Relaxed surfaces of Ba2Pd17 (R-3m)

Miller indices refer to the conventional cell with roughly a = 9.4 Å, c = 13.7 Å. A slab's termination, or an adsorbate's site, needn't be the most stable one. Unless it was free, the lattice is the bulk crystal's, which may come from another functional.

A (10-11) slab with CO added as an adsorbate (Ba4COPd34), relaxed in r2SCAN with the first 19 atoms held:
40
Lattice="6.9964 0 0 -0.8498 6.9446 0 0 0 28.5357" pbc="T T F"
Ba 1.238 5.097 6.634
Pd 1.67 1.546 6.738
Pd 4.815 5.099 6.738
Pd 4.411 0.552 7.061
Pd 6.135 2.499 7.061
Pd 3.56 3.042 7.928
Pd -0.839 6.935 8.291
Pd 0.956 2.816 9.032
Pd 3.468 5.653 9.032
Pd 2.671 0.781 9.06
Pd 5.696 4.199 9.06
Pd 5.333 1.472 9.748
Pd 0.861 5.431 10.077
Pd 0.947 0.972 11.049
Pd 5.297 5.886 11.049
Pd -0.355 3.406 11.41
Ba 3.188 3.371 11.379
Pd 2.723 6.884 11.41
Pd 5.722 1.128 12.482
Pd 0.869 2.342 13.543
Ba 0.401 5.842 13.584
Pd 3.944 5.793 13.555
Pd 3.509 1.288 13.929
Pd 5.294 3.321 13.918
Pd 2.71 3.786 14.896
Pd 6.129 0.769 15.239
Pd 1.794 1.489 15.902
Pd 0.111 3.539 15.945
Pd 4.87 4.984 15.932
Pd 2.638 6.38 15.934
Pd 4.404 2.307 16.649
Pd 0.038 6.153 16.977
Pd 0.086 1.697 17.899
Pd 4.46 6.641 17.971
Pd 2.693 0.691 18.303
Pd 5.804 4.125 18.274
Ba 2.286 4.101 18.552
Pd 4.836 1.915 19.4
C 4.1 0.038 19.599
O 3.071 6.207 20.499

A (10-11) slab with CO added as an adsorbate (Ba4COPd34), relaxed in r2SCAN with the first 19 atoms held:
40
Lattice="6.9964 0 0 -0.8498 6.9446 0 0 0 28.5357" pbc="T T F"
Pd 4.814 1.931 6.74
Ba 2.348 4.114 7.614
Pd 2.763 0.672 7.786
Pd 5.815 4.12 7.786
Pd 0.092 1.689 8.11
Pd 4.481 6.648 8.11
Pd 0.055 6.144 9.015
Pd 4.423 2.277 9.44
Pd 1.794 1.481 10.118
Pd 0.136 3.535 10.103
Pd 4.895 4.984 10.118
Pd 2.655 6.381 10.103
Pd 6.157 0.743 10.785
Pd 2.723 3.782 11.168
Pd 3.5 1.284 12.121
Pd 5.297 3.315 12.121
Pd 0.874 2.318 12.482
Ba 0.409 5.83 12.451
Pd 3.952 5.796 12.482
Pd 5.731 1.116 13.547
Pd -0.317 3.397 14.613
Ba 3.195 3.351 14.65
Pd 2.722 6.858 14.633
Pd 0.949 0.962 15.022
Pd 5.291 5.872 14.987
Pd 0.867 5.417 15.979
Pd 5.322 1.482 16.279
Pd 5.688 4.17 16.935
Pd 2.697 0.734 17.022
Pd 1.011 2.823 17.014
Pd 3.464 5.619 17.037
Pd -0.83 6.93 17.774
Pd 3.565 2.993 18.094
Pd 6.169 2.625 18.987
Pd 4.532 0.546 19.067
Pd 1.736 1.549 19.367
Pd 4.833 4.988 19.367
Ba 1.301 5.085 19.503
C 5.499 6.831 19.711
O 0.114 0.188 20.623

A (10-11) slab with CO added as an adsorbate (Ba4COPd34), relaxed in r2SCAN with the first 19 atoms held:
40
Lattice="6.9964 0 0 -0.8498 6.9446 0 0 0 28.5357" pbc="T T F"
Pd 4.814 1.931 6.74
Ba 2.348 4.114 7.614
Pd 2.763 0.672 7.786
Pd 5.815 4.12 7.786
Pd 0.092 1.689 8.11
Pd 4.481 6.648 8.11
Pd 0.055 6.144 9.015
Pd 4.423 2.277 9.44
Pd 1.794 1.481 10.118
Pd 0.136 3.535 10.103
Pd 4.895 4.984 10.118
Pd 2.655 6.381 10.103
Pd 6.157 0.743 10.785
Pd 2.723 3.782 11.168
Pd 3.5 1.284 12.121
Pd 5.297 3.315 12.121
Pd 0.874 2.318 12.482
Ba 0.409 5.83 12.451
Pd 3.952 5.796 12.482
Pd 5.722 1.122 13.553
Pd -0.331 3.404 14.608
Pd 2.722 6.875 14.626
Ba 3.199 3.364 14.656
Pd 0.956 0.969 14.98
Pd 5.296 5.886 14.995
Pd 0.872 5.412 15.963
Pd 5.31 1.498 16.317
Pd 2.675 0.755 17.006
Pd 0.956 2.797 16.997
Pd 5.693 4.206 16.977
Pd 3.466 5.657 17.008
Pd -0.808 6.917 17.699
Pd 3.55 3.027 18.087
Pd 6.131 2.547 18.978
Pd 4.438 0.553 19.08
Pd 1.648 1.559 19.306
Pd 4.806 5.068 19.371
Ba 1.17 5.057 19.472
C 3.837 6.279 20.581
O 3.33 6.146 21.64
